Relaxed crystal structures

Rb2ReO4 (C2/m), relaxed in r2SCAN:
{"group": "C2/m", "cell": {"a": 13.171, "b": 6.303, "c": 7.741, "beta": 117.37}, "sites": [["Rb", "4i", 0.0129, 0, 0.2394], ["Rb", "4i", 0.3445, 0, 0.2533], ["Re", "4i", 0.3245, 0, 0.773], ["O", "4i", 0.1718, 0, 0.6492], ["O", "4i", 0.4178, 0, 0.6637], ["O", "8j", 0.1456, 0.2533, 0.1023]]}

RbRuO4 (I41/a), relaxed in r2SCAN:
{"group": "I4_1/a", "origin": 2, "cell": {"a": 5.843, "c": 13.138}, "sites": [["Ru", "4a", 0, 0.25, 0.125], ["Rb", "4b", 0, 0.25, 0.625], ["O", "16f", 0.1109, 0.0286, 0.1964]]}

RbMnIO6 (P312), relaxed in r2SCAN:
{"group": "P312", "cell": {"a": 5.033, "c": 6.409}, "sites": [["Rb", "1a", 0, 0, 0], ["Mn", "1d", "1/3", "2/3", 0.5], ["I", "1f", "2/3", "1/3", 0.5], ["O", "6l", 0.3813, 0.0019, 0.3345]]}

Rb2OsTaO6 (Fm-3m), relaxed in r2SCAN:
{"group": "Fm-3m", "cell": {"a": 7.973}, "sites": [["Rb", "8c", 0.25, 0.25, 0.25], ["Os", "4a", 0, 0, 0], ["Ta", "4b", 0.5, 0.5, 0.5], ["O", "24e", 0.2481, 0, 0]]}

Rb2OsSbO6 (Fm-3m), relaxed in r2SCAN:
{"group": "Fm-3m", "cell": {"a": 7.984}, "sites": [["Rb", "8c", 0.25, 0.25, 0.25], ["Os", "4a", 0, 0, 0], ["Sb", "4b", 0.5, 0.5, 0.5], ["O", "24e", 0.2491, 0, 0]]}

Rb2RuTaO6 (Fm-3m), relaxed in r2SCAN:
{"group": "Fm-3m", "cell": {"a": 7.968}, "sites": [["Rb", "8c", 0.25, 0.25, 0.25], ["Ru", "4a", 0, 0, 0], ["Ta", "4b", 0.5, 0.5, 0.5], ["O", "24e", 0.2483, 0, 0]]}

Rb2OsNbO6 (P63mc), relaxed in r2SCAN:
{"group": "P6_3mc", "cell": {"a": 5.901, "c": 9.621}, "sites": [["Rb", "2a", 0, 0, 0], ["Rb", "2b", "1/3", "2/3", 0.2398], ["Os", "2b", "1/3", "2/3", 0.5993], ["Nb", "2b", "1/3", "2/3", 0.8877], ["O", "6c", 0.4998, 0.5002, -0.0177], ["O", "6c", 0.1914, 0.8086, 0.7287]]}

Rb2OsNbO6 (R-3m), relaxed in r2SCAN:
{"group": "R-3m", "cell": {"a": 5.881, "c": 28.543}, "sites": [["Rb", "6c", 0, 0, 0.1327], ["Rb", "6c", 0, 0, 0.2811], ["Os", "3a", 0, 0, 0], ["Os", "3b", 0, 0, 0.5], ["Nb", "6c", 0, 0, 0.4039], ["O", "18h", 0.4765, 0.5235, 0.121], ["O", "18h", 0.5032, 0.4968, 0.296]]}

Rb2OsNbO6 (P-6m2), relaxed in r2SCAN:
{"group": "P-6m2", "cell": {"a": 5.886, "c": 9.596}, "sites": [["Rb", "2g", 0, 0, 0.257], ["Rb", "1e", "2/3", "1/3", 0], ["Rb", "1d", "1/3", "2/3", 0.5], ["Os", "2h", "1/3", "2/3", 0.1391], ["Nb", "2i", "2/3", "1/3", 0.3557], ["O", "3j", 0.1918, 0.8082, 0], ["O", "3k", 0.8088, 0.1912, 0.5], ["O", "6n", 0.4974, 0.5026, 0.2494]]}

Rb2OsNbO6 (Fm-3m), relaxed in r2SCAN:
{"group": "Fm-3m", "cell": {"a": 7.977}, "sites": [["Rb", "8c", 0.25, 0.25, 0.25], ["Os", "4a", 0, 0, 0], ["Nb", "4b", 0.5, 0.5, 0.5], ["O", "24e", 0.2473, 0, 0]]}
